Relaxed surfaces of Mn13Al4Sb2Si2O28 (C2/m)

Miller indices refer to the conventional cell with roughly a = 5.7 Å, b = 23.3 Å, c = 9.2 Å, beta = 100.8°. A slab's termination, or an adsorbate's site, needn't be the most stable one. Unless it was free, the lattice is the bulk crystal's, which may come from another functional.

A (001) slab with O2H added as an adsorbate (4 Al, 1 H, 13 Mn, 30 O, 2 Sb and 2 Si atoms, net moment 6 μB), relaxed in r2SCAN+U with the first 14 atoms held:
52
Lattice="5.5762 0 0 -2.7881 11.4484 0 0 0 21.4312" pbc="T T F"
O -0.14 3.48 5.943
O 2.647 7.976 5.943
O 0.308 0.003 6.134
O 2.633 1.363 6.123
O -0.156 10.09 6.122
O 2.951 5.1 6.24
O 0.163 6.356 6.239
Mn 4.672 1.663 6.353
Mn 1.838 3.281 6.358
Mn -0.951 8.174 6.356
Mn 1.883 9.791 6.358
Si 1.868 0.002 6.645
Al -0.871 4.932 6.58
Al 1.917 6.524 6.579
O -0.908 11.438 8.294
O 4.706 1.8 8.416
O 1.686 3.334 8.424
O -0.82 4.781 8.38
O 1.968 6.691 8.381
O -1.103 8.164 8.456
O 1.95 9.681 8.454
Mn 2.778 1.656 9.433
Mn 2.783 4.888 9.447
Mn 0.002 6.559 9.447
Mn 0.004 0.013 9.472
Sb -0.004 3.25 9.461
Sb 2.786 8.207 9.494
Mn -0.005 9.806 9.481
O 3.663 0.025 10.542
O 0.867 1.79 10.489
O 3.883 3.339 10.485
O 0.823 4.771 10.537
O 3.617 6.648 10.514
O 1.08 8.106 10.486
O -1.94 9.635 10.632
Si 0.897 11.446 12.187
Al 0.866 4.911 12.345
Al 3.656 6.487 12.314
Mn 0.91 1.628 12.574
Mn 3.741 3.268 12.56
Mn 0.901 8.166 12.567
O 0.119 10.08 12.647
O 2.954 1.359 12.739
O 2.618 5.083 12.683
O -0.175 6.333 12.68
Mn -1.917 9.742 12.664
O 2.462 11.42 12.665
O 2.897 7.958 12.864
O 0.144 3.453 12.976
O -1.898 9.742 14.523
O -1.539 11.049 14.944
H -2.414 11.414 15.151

A (001) slab with O2H added as an adsorbate (4 Al, 1 H, 13 Mn, 30 O, 2 Sb and 2 Si atoms, net moment 4 μB), relaxed in r2SCAN+U with the first 14 atoms held:
52
Lattice="5.5762 0 0 -2.7881 11.4484 0 0 0 21.4312" pbc="T T F"
O -0.14 3.48 5.943
O 2.647 7.976 5.943
O 0.308 0.003 6.134
O 2.633 1.363 6.123
O -0.156 10.09 6.122
O 2.951 5.1 6.24
O 0.163 6.356 6.239
Mn 4.672 1.663 6.353
Mn 1.838 3.281 6.358
Mn -0.951 8.174 6.356
Mn 1.883 9.791 6.358
Si 1.868 0.002 6.645
Al -0.871 4.932 6.58
Al 1.917 6.524 6.579
O 1.875 0.01 8.292
O 4.744 1.781 8.45
O -0.817 4.768 8.383
O 1.971 6.678 8.382
O -1.1 8.115 8.424
O 1.928 9.661 8.423
O 1.689 3.296 8.453
Mn 2.793 4.899 9.447
Mn -0.01 9.784 9.424
Mn 2.782 1.647 9.454
Sb 0 3.252 9.491
Mn 0.002 6.566 9.451
Sb 2.792 8.207 9.47
Mn -2.775 11.439 9.488
O 3.874 3.346 10.486
O 0.833 4.801 10.521
O 3.618 6.679 10.54
O 1.101 8.112 10.49
O -1.912 9.661 10.502
O 0.843 11.432 10.515
O 0.856 1.826 10.625
Si 3.697 0.005 12.153
Al 0.881 4.956 12.322
Al 3.667 6.54 12.348
O 5.27 0.034 12.566
Mn 0.868 1.69 12.644
Mn 3.71 3.29 12.56
Mn 0.969 8.179 12.566
Mn -1.867 9.833 12.619
O 2.933 1.367 12.666
O 2.627 5.114 12.682
O -0.158 6.361 12.688
O 0.194 10.099 12.74
O 0.134 3.48 12.884
O 2.946 7.996 12.98
O 0.884 1.549 14.494
O 1.365 0.235 14.745
H 2.325 0.377 14.77

A (001) slab with OH added as an adsorbate (4 Al, 1 H, 13 Mn, 29 O, 2 Sb and 2 Si atoms, net moment 6 μB), relaxed in r2SCAN+U with the first 14 atoms held:
51
Lattice="5.5762 0 0 -2.7881 11.4484 0 0 0 21.4312" pbc="T T F"
O -0.14 3.48 5.943
O 2.647 7.976 5.943
O 0.308 0.003 6.134
O 2.633 1.363 6.123
O -0.156 10.09 6.122
O 2.951 5.1 6.24
O 0.163 6.356 6.239
Mn 4.672 1.663 6.353
Mn 1.838 3.281 6.358
Mn -0.951 8.174 6.356
Mn 1.883 9.791 6.358
Si 1.868 0.002 6.645
Al -0.871 4.932 6.58
Al 1.917 6.524 6.579
O 1.89 0.008 8.292
O 4.674 1.826 8.447
O 1.693 3.334 8.448
O -0.852 4.757 8.399
O 1.972 6.684 8.381
O -1.089 8.133 8.417
O 1.929 9.67 8.413
Mn 0.012 0.009 9.447
Mn 0.01 6.579 9.437
Mn 0.007 9.801 9.438
Mn 2.779 1.637 9.494
Sb -0.002 3.254 9.489
Mn 2.791 4.892 9.496
Sb 2.798 8.217 9.45
O 0.863 1.791 10.503
O 0.823 4.809 10.51
O 3.642 6.702 10.515
O 1.114 8.126 10.486
O -1.909 9.675 10.483
O 3.912 3.332 10.63
O 0.931 11.407 10.564
Si 3.719 0.009 12.211
Al 0.884 4.97 12.309
Al 3.685 6.552 12.314
O 2.932 1.389 12.605
Mn 0.899 1.694 12.604
Mn 3.748 3.281 12.646
O 2.649 5.12 12.585
Mn 0.97 8.206 12.563
Mn -1.881 9.816 12.554
O -0.143 6.386 12.677
O 5.265 0.026 12.753
O 0.159 10.117 12.769
O 0.112 3.524 12.894
O 2.948 7.99 12.971
O 3.393 3.182 14.419
H 3.658 4.001 14.853

A (001) slab with OH added as an adsorbate (4 Al, 1 H, 13 Mn, 29 O, 2 Sb and 2 Si atoms, net moment 6 μB), relaxed in r2SCAN+U with the first 14 atoms held:
51
Lattice="5.5762 0 0 -2.7881 11.4484 0 0 0 21.4312" pbc="T T F"
O -0.14 3.48 5.943
O 2.647 7.976 5.943
O 0.308 0.003 6.134
O 2.633 1.363 6.123
O -0.156 10.09 6.122
O 2.951 5.1 6.24
O 0.163 6.356 6.239
Mn 4.672 1.663 6.353
Mn 1.838 3.281 6.358
Mn -0.951 8.174 6.356
Mn 1.883 9.791 6.358
Si 1.868 0.002 6.645
Al -0.871 4.932 6.58
Al 1.917 6.524 6.579
O 1.89 0.008 8.292
O 4.672 1.826 8.445
O 1.694 3.332 8.449
O -0.855 4.755 8.398
O 1.972 6.684 8.382
O -1.092 8.135 8.416
O 1.927 9.67 8.415
Mn 0.01 0.006 9.444
Mn 0.007 6.579 9.434
Mn 0.006 9.803 9.441
Mn 2.781 1.64 9.494
Sb -0.003 3.254 9.486
Mn 2.791 4.892 9.503
Sb 2.796 8.216 9.453
O 0.865 1.788 10.496
O 0.82 4.81 10.504
O 3.643 6.704 10.515
O 1.111 8.125 10.487
O -1.909 9.678 10.483
O 3.918 3.331 10.634
O 0.929 11.411 10.568
Si 3.718 0.009 12.215
Al 0.896 4.976 12.3
Al 3.681 6.543 12.319
O 2.935 1.391 12.617
Mn 0.908 1.67 12.582
O 2.649 5.112 12.57
Mn 0.964 8.2 12.564
Mn -1.881 9.808 12.555
Mn 3.794 3.275 12.662
O -0.144 6.381 12.675
O 5.265 0.021 12.756
O 0.156 10.116 12.769
O 0.143 3.514 12.887
O 2.942 7.986 12.965
O 3.539 3.207 14.451
H 4.248 3.68 14.901

A (001) slab with O added as an adsorbate (4 Al, 13 Mn, 29 O, 2 Sb and 2 Si atoms, net moment 3 μB), relaxed in r2SCAN+U with the first 14 atoms held:
50
Lattice="5.5762 0 0 -2.7881 11.4484 0 0 0 21.4312" pbc="T T F"
O -0.14 3.48 5.943
O 2.647 7.976 5.943
O 0.308 0.003 6.134
O 2.633 1.363 6.123
O -0.156 10.09 6.122
O 2.951 5.1 6.24
O 0.163 6.356 6.239
Mn 4.672 1.663 6.353
Mn 1.838 3.281 6.358
Mn -0.951 8.174 6.356
Mn 1.883 9.791 6.358
Si 1.868 0.002 6.645
Al -0.871 4.932 6.58
Al 1.917 6.524 6.579
O -0.897 11.442 8.292
O 4.713 1.789 8.414
O 1.696 3.321 8.418
O -0.818 4.774 8.382
O 1.934 6.702 8.397
O -1.098 8.121 8.446
O 1.89 9.638 8.448
Mn 0.012 0.002 9.446
Mn 2.793 1.643 9.444
Mn 2.793 4.877 9.438
Sb 0.006 3.241 9.454
Mn 0 6.562 9.493
Sb 2.785 8.204 9.489
Mn -0.004 9.805 9.489
O 0.88 1.784 10.486
O 3.896 3.328 10.487
O 0.848 4.757 10.516
O 3.605 6.651 10.507
O -1.917 9.675 10.494
O 3.718 0.031 10.574
O 1.121 8.122 10.624
Si 0.951 11.447 12.221
Al 0.89 4.909 12.319
Al 3.658 6.498 12.308
Mn 0.922 1.653 12.563
Mn 3.75 3.261 12.566
O -0.156 6.34 12.562
Mn -1.852 9.787 12.579
O 2.638 5.08 12.668
Mn 0.965 8.141 12.659
O 0.185 10.065 12.659
O 2.959 1.339 12.77
O 2.5 11.441 12.753
O 2.909 7.971 12.866
O 0.152 3.469 12.964
O 0.585 8.039 14.344

A (001) slab with O added as an adsorbate (4 Al, 13 Mn, 29 O, 2 Sb and 2 Si atoms, net moment 3 μB), relaxed in r2SCAN+U with the first 14 atoms held:
50
Lattice="5.5762 0 0 -2.7881 11.4484 0 0 0 21.4312" pbc="T T F"
O -0.14 3.48 5.943
O 2.647 7.976 5.943
O 0.308 0.003 6.134
O 2.633 1.363 6.123
O -0.156 10.09 6.122
O 2.951 5.1 6.24
O 0.163 6.356 6.239
Mn 4.672 1.663 6.353
Mn 1.838 3.281 6.358
Mn -0.951 8.174 6.356
Mn 1.883 9.791 6.358
Si 1.868 0.002 6.645
Al -0.871 4.932 6.58
Al 1.917 6.524 6.579
O -0.898 11.442 8.292
O 4.714 1.789 8.413
O 1.697 3.321 8.418
O -0.818 4.773 8.382
O 1.935 6.702 8.397
O -1.098 8.123 8.447
O 1.889 9.637 8.449
Mn 0.012 0.001 9.444
Mn 2.793 1.645 9.442
Mn 2.794 4.877 9.438
Sb 0.007 3.24 9.453
Mn 0 6.561 9.491
Sb 2.785 8.203 9.49
Mn -0.006 9.806 9.485
O 0.88 1.783 10.486
O 3.897 3.327 10.487
O 0.849 4.757 10.515
O 3.609 6.649 10.507
O -1.919 9.673 10.497
O 3.719 0.033 10.57
O 1.122 8.121 10.625
Si 3.732 0.004 12.216
Al 0.891 4.911 12.318
Al 3.666 6.492 12.308
Mn 0.915 1.651 12.563
Mn 3.751 3.262 12.565
O -0.147 6.343 12.573
Mn -1.876 9.774 12.586
O 0.163 10.072 12.64
O 2.64 5.076 12.669
Mn 0.958 8.158 12.651
O 2.954 1.342 12.768
O 2.49 11.438 12.755
O 2.902 7.955 12.868
O 0.152 3.47 12.963
O 0.602 8.231 14.34

A (001) slab with O2H added as an adsorbate (4 Al, 1 H, 13 Mn, 30 O, 2 Sb and 2 Si atoms, net moment 4 μB), relaxed in r2SCAN+U with the first 14 atoms held:
52
Lattice="5.5762 0 0 -2.7881 11.4484 0 0 0 21.4312" pbc="T T F"
O -0.14 3.48 5.943
O 2.647 7.976 5.943
O 0.308 0.003 6.134
O 2.633 1.363 6.123
O -0.156 10.09 6.122
O 2.951 5.1 6.24
O 0.163 6.356 6.239
Mn 4.672 1.663 6.353
Mn 1.838 3.281 6.358
Mn -0.951 8.174 6.356
Mn 1.883 9.791 6.358
Si 1.868 0.002 6.645
Al -0.871 4.932 6.58
Al 1.917 6.524 6.579
O -0.9 11.44 8.294
O 4.716 1.793 8.412
O 1.694 3.325 8.42
O -0.818 4.775 8.381
O 1.939 6.7 8.394
O -1.1 8.126 8.445
O 1.889 9.636 8.454
Mn 2.794 1.646 9.438
Mn 2.788 4.875 9.433
Mn 0.017 -0.001 9.454
Sb 0.004 3.243 9.456
Mn 0.002 6.562 9.471
Sb 2.785 8.202 9.491
Mn -0.006 9.809 9.503
O 0.883 1.787 10.485
O 3.891 3.33 10.483
O 0.831 4.764 10.523
O 3.611 6.637 10.499
O -1.921 9.652 10.521
O 3.735 0.047 10.559
O 1.122 8.098 10.618
Si 0.961 11.446 12.208
Al 0.868 4.902 12.329
Al 3.648 6.457 12.284
Mn 0.925 1.641 12.563
Mn 3.744 3.247 12.561
O -0.18 6.327 12.632
Mn 0.979 8.165 12.645
Mn -1.849 9.745 12.645
O 0.183 10.066 12.6
O 2.622 5.053 12.667
O 2.966 1.332 12.768
O 2.508 11.425 12.751
O 2.895 7.909 12.895
O 0.142 3.453 12.969
O 0.815 8.226 14.498
O -0.559 8.511 14.699
H -0.956 7.631 14.793

A (001) slab with O2H added as an adsorbate (4 Al, 1 H, 13 Mn, 30 O, 2 Sb and 2 Si atoms, net moment 4 μB), relaxed in r2SCAN+U with the first 14 atoms held:
52
Lattice="5.5762 0 0 -2.7881 11.4484 0 0 0 21.4312" pbc="T T F"
O -0.14 3.48 5.943
O 2.647 7.976 5.943
O 0.308 0.003 6.134
O 2.633 1.363 6.123
O -0.156 10.09 6.122
O 2.951 5.1 6.24
O 0.163 6.356 6.239
Mn 4.672 1.663 6.353
Mn 1.838 3.281 6.358
Mn -0.951 8.174 6.356
Mn 1.883 9.791 6.358
Si 1.868 0.002 6.645
Al -0.871 4.932 6.58
Al 1.917 6.524 6.579
O -0.898 11.44 8.293
O 4.715 1.794 8.412
O 1.693 3.328 8.42
O -0.819 4.775 8.381
O 1.938 6.701 8.394
O -1.097 8.128 8.446
O 1.89 9.639 8.451
Mn 2.793 1.647 9.438
Mn 2.788 4.877 9.435
Mn 0.018 0 9.45
Sb 0.003 3.244 9.456
Mn 0.002 6.562 9.474
Sb 2.786 8.205 9.488
Mn -0.005 9.808 9.506
O 0.882 1.789 10.486
O 3.891 3.331 10.485
O 0.832 4.766 10.525
O 3.611 6.64 10.497
O -1.922 9.658 10.517
O 3.732 0.048 10.562
O 1.119 8.105 10.615
Si 0.956 11.447 12.209
Al 0.869 4.908 12.331
Al 3.651 6.464 12.284
Mn 0.921 1.643 12.562
Mn 3.743 3.249 12.561
O -0.179 6.331 12.632
Mn 0.982 8.169 12.644
Mn -1.854 9.755 12.632
O 0.178 10.067 12.606
O 2.623 5.06 12.67
O 2.961 1.333 12.767
O 2.503 11.427 12.751
O 2.896 7.918 12.881
O 0.142 3.458 12.971
O 0.86 8.222 14.496
O -0.512 8.506 14.723
H -0.89 7.624 14.868

A (001) slab (4 Al, 13 Mn, 28 O, 2 Sb and 2 Si atoms, net moment 5 μB), relaxed in r2SCAN+U with the first 14 atoms held:
49
Lattice="5.5762 0 0 -2.7881 11.4484 0 0 0 21.4312" pbc="T T F"
O -0.14 3.48 5.943
O 2.647 7.976 5.943
O 0.308 0.003 6.134
O 2.633 1.363 6.123
O -0.156 10.09 6.122
O 2.951 5.1 6.24
O 0.163 6.356 6.239
Mn 4.672 1.663 6.353
Mn 1.838 3.281 6.358
Mn -0.951 8.174 6.356
Mn 1.883 9.791 6.358
Si 1.868 0.002 6.645
Al -0.871 4.932 6.58
Al 1.917 6.524 6.579
O 1.89 0 8.295
O 4.7 1.787 8.43
O 1.684 3.33 8.435
O -0.828 4.775 8.387
O 1.959 6.683 8.386
O -1.105 8.124 8.434
O 1.913 9.673 8.432
Mn 5.57 0.004 9.466
Mn 2.781 1.636 9.465
Sb -0.007 3.247 9.466
Mn 2.782 4.891 9.464
Mn -0.007 6.564 9.466
Sb 2.782 8.21 9.466
Mn -0.006 9.811 9.468
O 0.863 1.788 10.502
O 3.879 3.331 10.498
O 0.815 4.775 10.545
O 3.604 6.683 10.546
O 1.092 8.124 10.498
O -1.926 9.673 10.5
O 3.673 0 10.637
Si 3.696 0.002 12.288
Al 0.859 4.931 12.352
Al 3.647 6.523 12.353
Mn 0.891 1.662 12.579
Mn 3.726 3.28 12.574
Mn 0.938 8.173 12.576
Mn -1.896 9.791 12.574
O 2.613 5.099 12.694
O -0.175 6.355 12.694
O 5.255 0.003 12.798
O 2.931 1.363 12.808
O 0.143 10.09 12.81
O 0.128 3.48 12.99
O 2.916 7.975 12.989
